Relaxed crystal structures

Li2(NH3)8Te2 (P-1), relaxed in r2SCAN+rVV10:
{"group": "P-1", "cell": {"a": 6.648, "b": 7.193, "c": 8.372, "alpha": 77.09, "beta": 66.33, "gamma": 86.26}, "sites": [["Li", "2i", 0.2021, 0.419, 0.2074], ["N", "2i", 0.0469, 0.6879, 0.5522], ["N", "2i", 0.092, 0.6607, 0.0799], ["N", "2i", 0.2631, 0.1674, 0.1141], ["N", "2i", 0.4713, 0.4829, 0.2519], ["H", "2i", 0.0284, 0.7274, 0.1847], ["H", "2i", -0.0392, 0.6382, 0.0525], ["H", "2i", 0.0355, 0.2285, 0.5166], ["H", "2i", 0.1146, 0.0959, 0.1716], ["H", "2i", 0.1434, 0.6033, 0.4708], ["H", "2i", 0.1516, 0.7781, 0.5623], ["H", "2i", 0.1874, 0.7622, -0.027], ["H", "2i", 0.3359, 0.1439, 0.9878], ["H", "2i", 0.356, 0.0969, 0.1801], ["H", "2i", 0.3941, 0.5303, 0.8589], ["H", "2i", 0.4972, 0.6059, 0.2836], ["H", "2i", 0.4767, 0.3738, 0.3521], ["Te", "2i", 0.3546, 0.0573, 0.6528]]}

Li6MoN4 (P42/nmc), relaxed in r2SCAN+rVV10:
{"group": "P4_2/nmc", "origin": 2, "cell": {"a": 6.616, "c": 4.865}, "sites": [["Li", "4d", 0.25, 0.25, 0.1719], ["Li", "8f", 0.5364, 0.4636, 0.25], ["Mo", "2a", 0.75, 0.25, 0.75], ["N", "8g", 0.25, 0.5081, 0.449]]}

Li(NH3)BH4 (Pnma), relaxed in r2SCAN+rVV10:
{"group": "Pnma", "cell": {"a": 5.673, "b": 4.392, "c": 14.001}, "sites": [["Li", "4c", 0.1235, 0.25, 0.0737], ["B", "4c", 0.0785, 0.25, 0.8998], ["N", "4c", 0.4235, 0.25, 0.15], ["H", "4c", 0.2629, 0.25, 0.9454], ["H", "4c", 0.3876, 0.25, 0.2212], ["H", "4c", 0.408, 0.25, 0.5459], ["H", "8d", 0.0291, 0.0666, 0.3616], ["H", "8d", 0.0714, 0.0261, 0.8487]]}

Li(NH3)BH4 (P212121), relaxed in r2SCAN+rVV10:
{"group": "P2_12_12_1", "cell": {"a": 5.699, "b": 4.331, "c": 14.082}, "sites": [["Li", "4a", 0.1179, 0.345, 0.3253], ["B", "4a", 0.0923, 0.3347, 0.1514], ["N", "4a", 0.4117, 0.3208, 0.404], ["H", "4a", 0.2697, 0.3091, 0.1998], ["H", "4a", 0.4158, 0.1727, 0.7984], ["H", "4a", 0.0834, 0.1272, 0.093], ["H", "4a", 0.1001, 0.5795, 0.1094], ["H", "4a", 0.3898, 0.3952, 0.472], ["H", "4a", 0.5495, 0.4437, 0.3779], ["H", "4a", 0.4715, 0.1005, 0.409]]}

NaLi3(NH2)4 (I-4), relaxed in r2SCAN+rVV10:
{"group": "I-4", "cell": {"a": 4.954, "c": 11.386}, "sites": [["Na", "2a", 0, 0, 0], ["Li", "2c", 0, 0.5, 0.25], ["Li", "4e", 0, 0, 0.2383], ["N", "8g", 0.2315, 0.2565, 0.3529], ["H", "8g", 0.0729, 0.6782, 0.6369], ["H", "8g", 0.0929, 0.256, 0.4196]]}
